Relaxed structures from a DFT study of gaseous Ru(dmbd); name: (2,3-dimethylbutadiene)ruthenium

They can include metastable forms and fragments. An ion may have rearranged or come apart. Learned potentials proposed many of the starting structures.

The neutral form of Ru(dmbd) (6 C, 10 H and 1 Ru atoms, singlet), relaxed in ωB97X-D3(BJ):
17
pbc="F F F"
Ru 0.36 -1.124 -1.464
C 0.806 0.88 -1.534
C 0.561 0.444 -0.173
C 1.615 0.566 0.899
C -0.695 -0.238 0.042
C -1.056 -0.885 1.356
C -1.529 -0.388 -1.134
H 1.836 1.203 -1.744
H 0.062 1.472 -2.083
H 1.452 1.478 1.499
H 1.625 -0.291 1.587
H 2.613 0.649 0.442
H -1.565 -0.161 2.016
H -0.18 -1.272 1.895
H -1.752 -1.722 1.188
H -2.375 -1.083 -1.024
H -1.778 0.473 -1.769

The cation of Ru(dmbd) (6 C, 10 H and 1 Ru atoms, charge +1, doublet), relaxed in ωB97X-D3(BJ):
17
pbc="F F F"
Ru 0.358 -1.13 -1.51
C 0.827 0.886 -1.512
C 0.542 0.484 -0.171
C 1.586 0.572 0.909
C -0.716 -0.203 0.045
C -1.039 -0.862 1.359
C -1.539 -0.406 -1.106
H 1.857 1.19 -1.736
H 0.075 1.374 -2.144
H 1.315 1.395 1.59
H 1.663 -0.341 1.513
H 2.572 0.805 0.483
H -1.398 -0.09 2.059
H -0.17 -1.347 1.825
H -1.841 -1.603 1.241
H -2.368 -1.117 -1.011
H -1.723 0.392 -1.835

The anion of Ru(dmbd) (6 C, 10 H and 1 Ru atoms, charge -1, doublet), relaxed in ωB97X-D3(BJ):
17
pbc="F F F"
Ru 0.371 -1.145 -1.452
C 0.795 0.87 -1.539
C 0.559 0.445 -0.171
C 1.616 0.575 0.899
C -0.694 -0.235 0.046
C -1.06 -0.877 1.362
C -1.521 -0.387 -1.138
H 1.824 1.194 -1.759
H 0.048 1.469 -2.083
H 1.467 1.489 1.505
H 1.631 -0.287 1.584
H 2.612 0.646 0.432
H -1.578 -0.162 2.03
H -0.183 -1.269 1.899
H -1.746 -1.722 1.187
H -2.367 -1.084 -1.034
H -1.774 0.48 -1.767
